Relaxed structures from a DFT study of a free-standing 0.21 nm thick (0001) film of VSi2 (P6222); 1 atomic layer

They can include metastable forms, forms that only their symmetry keeps from distorting, and reference structures, such as a clean host or a free molecule. Many lattices were held, and may come from another functional.

A film (2 Si and 1 V atoms), relaxed in PBEsol:
3
Lattice="4.5326 0 0 2.2663 3.9254 0 0 0 15" pbc="T T F"
Si 3.428 0.652 7.427
Si 3.421 3.272 7.43
V 1.198 1.939 7.518

A film (2 Si and 1 V atoms), relaxed in r2SCAN:
3
Lattice="4.5326 0 0 2.2663 3.9254 0 0 0 15" pbc="T T F"
Si 3.399 0.654 7.5
V 1.133 1.963 7.5
Si 3.399 3.271 7.5

A film (2 Si and 1 V atoms, net moment 3.5 μB), relaxed in r2SCAN:
3
Lattice="4.5326 0 0 2.2663 3.9254 0 0 0 15" pbc="T T F"
Si 3.399 0.654 7.5
V 1.133 1.963 7.5
Si 3.399 3.271 7.5
